Relaxed structures: R-3c LaCuO3(01-12) on I4/mmm Hf3Te2(001)

1 cell of LaCuO3(01-12) on 2 of Hf3Te2(001), with [2-1-10] along [1-10]; the film is strained by −3.6% and −4.9% in the plane and +4.7% along its normal. The learned potential PET-MAD placed the film on the substrate, for up to three pairs of terminations. DFT then relaxed up to 6 Å on each side of the interface, with the rest of the substrate held and the rest of the film rigid, and the same atoms of each slab alone.

The interface (6 Cu, 12 Hf, 6 La, 18 O and 8 Te atoms), relaxed in r2SCAN+rVV10:
50
Lattice="3.6801 3.6801 0 -3.6801 3.6801 0 0 0 43.2" pbc="T T F"
Te -1.835 1.838 7.584
Te -1.835 5.519 7.584
Hf -3.678 3.678 8.906
Hf 0.002 3.678 8.906
Hf -1.838 1.838 10.59
Hf -1.838 5.518 10.59
Hf 0 0 12.29
Hf 0 3.68 12.29
Te -1.84 1.84 13.605
Te 1.84 1.84 13.605
Te 0 0 16.688
Te 0 3.68 16.688
Hf -1.84 1.84 18.003
Hf 1.84 1.84 18.003
Hf 0.002 3.679 19.724
Hf 3.678 3.681 19.724
Hf -1.841 1.841 21.495
Hf 1.84 1.84 21.495
Te -0.001 0.001 22.755
Te 0 3.681 22.754
Cu -1.845 1.845 25.226
Cu 1.834 1.845 25.226
O -0.006 1.94 25.482
O -1.941 3.685 25.481
O 1.942 3.685 25.453
O -0.006 5.417 25.453
La -0.004 0.006 27.23
La -0.006 3.684 27.23
O 1.853 1.882 27.464
O 1.797 5.506 27.464
O -0.02 1.513 29.338
O -1.513 3.7 29.337
Cu -1.855 1.864 29.354
Cu 1.815 1.854 29.354
O 1.501 3.7 29.452
O -0.021 5.858 29.452
O 1.748 1.805 31.31
O -1.805 1.933 31.311
La -0.036 3.725 31.296
La 3.634 3.715 31.297
Cu -1.886 1.893 33.371
Cu 1.784 1.883 33.372
O 2.121 3.727 33.35
O -0.048 5.238 33.354
O -0.049 2.225 33.47
O -2.227 3.728 33.467
La 3.587 3.732 35.241
La -0.052 3.773 35.245
O 1.85 1.944 35.706
O 1.727 5.501 35.705

The strained slab of R-3c LaCuO3(01-12) alone (6 Cu, 6 La and 18 O atoms), relaxed in r2SCAN+rVV10:
30
Lattice="3.6801 3.6801 0 -3.6801 3.6801 0 0 0 24" pbc="T T F"
Cu -1.845 1.846 6.754
Cu 1.835 1.846 6.754
O 1.889 3.686 7.041
O -0.005 5.472 7.042
O -0.005 1.893 7.061
O -1.893 3.686 7.06
La -0.003 0.007 8.766
La -0.006 3.684 8.766
O 1.854 1.882 9.059
O 1.8 5.507 9.059
O -0.018 1.508 10.929
Cu -1.852 1.863 10.935
Cu 1.818 1.853 10.935
O -1.505 3.699 10.928
O 1.506 3.699 11.047
O -0.018 5.856 11.047
O 1.752 1.804 12.896
O -1.802 1.932 12.897
La -0.033 3.724 12.883
La 3.637 3.714 12.884
O 2.125 3.726 14.937
O -0.044 5.237 14.941
Cu -1.883 1.893 14.957
Cu 1.788 1.883 14.959
O -0.045 2.224 15.056
O -2.223 3.727 15.054
La 3.59 3.731 16.828
La -0.048 3.772 16.831
O 1.853 1.943 17.292
O 1.731 5.5 17.292

The interface (6 Cu, 12 Hf, 6 La, 18 O and 8 Te atoms), relaxed in r2SCAN+rVV10:
50
Lattice="3.6801 3.6801 0 -3.6801 3.6801 0 0 0 43.2" pbc="T T F"
Te -1.835 1.838 7.282
Te -1.835 5.519 7.282
Hf -3.678 3.678 8.604
Hf 0.002 3.678 8.604
Hf -1.838 1.838 10.288
Hf -1.838 5.518 10.288
Hf 0 0 11.988
Hf 0 3.68 11.988
Te -1.84 1.84 13.303
Te 1.84 1.84 13.303
Te 0 0 16.386
Te 0 3.68 16.386
Hf -1.84 1.84 17.7
Hf 1.84 1.84 17.7
Hf -3.675 3.68 19.425
Hf 0.006 3.681 19.425
Hf 1.836 1.841 21.138
Hf 1.835 5.521 21.138
Te -0.014 3.681 22.454
Te 3.666 3.682 22.456
O -0.784 1.88 25.436
O -0.847 5.48 25.431
La 1.116 3.647 25.855
La -2.551 3.663 25.857
O 3.214 3.675 27.605
O 1.068 5.212 27.625
Cu -0.772 1.832 27.704
O 1.069 2.137 27.704
O -1.068 3.677 27.731
Cu -0.767 5.518 27.706
O -0.836 1.798 29.789
La -2.612 3.686 29.803
La 1.051 3.672 29.799
O -0.744 5.585 29.791
O 1.037 1.537 31.625
O -0.48 3.704 31.62
Cu -0.811 1.858 31.753
O 2.505 3.705 31.77
Cu -0.799 5.55 31.753
O 1.035 5.913 31.771
O -0.773 1.902 33.626
O -0.843 5.509 33.626
La -2.662 3.716 33.911
La 1.021 3.718 33.91
O 2.906 3.714 35.634
O 1.021 5.512 35.634
O 1.021 1.932 35.659
O -0.876 3.714 35.661
Cu -0.819 1.875 35.97
Cu -0.818 5.556 35.97

The strained slab of R-3c LaCuO3(01-12) alone (6 Cu, 6 La and 18 O atoms), relaxed in r2SCAN+rVV10:
30
Lattice="3.6801 3.6801 0 -3.6801 3.6801 0 0 0 24" pbc="T T F"
O -0.754 1.905 6.721
O -0.852 5.487 6.719
La 1.097 3.626 7.178
La -2.557 3.655 7.177
O 3.229 3.674 8.934
O 1.067 5.193 8.939
Cu -0.774 1.829 9.035
O 1.067 2.151 9.043
O -1.089 3.675 9.048
Cu -0.767 5.516 9.036
O -0.839 1.8 11.13
La -2.612 3.687 11.141
La 1.053 3.673 11.139
O -0.741 5.583 11.13
O 1.037 1.537 12.963
O -0.479 3.704 12.957
Cu -0.81 1.858 13.091
O 2.505 3.705 13.107
Cu -0.799 5.55 13.09
O 1.036 5.913 13.108
O -0.772 1.902 14.963
O -0.843 5.509 14.963
La -2.661 3.716 15.248
La 1.022 3.718 15.248
O 1.022 1.932 16.997
O -0.876 3.714 16.998
O 2.907 3.714 16.971
O 1.022 5.512 16.971
Cu -0.819 1.875 17.307
Cu -0.818 5.556 17.307
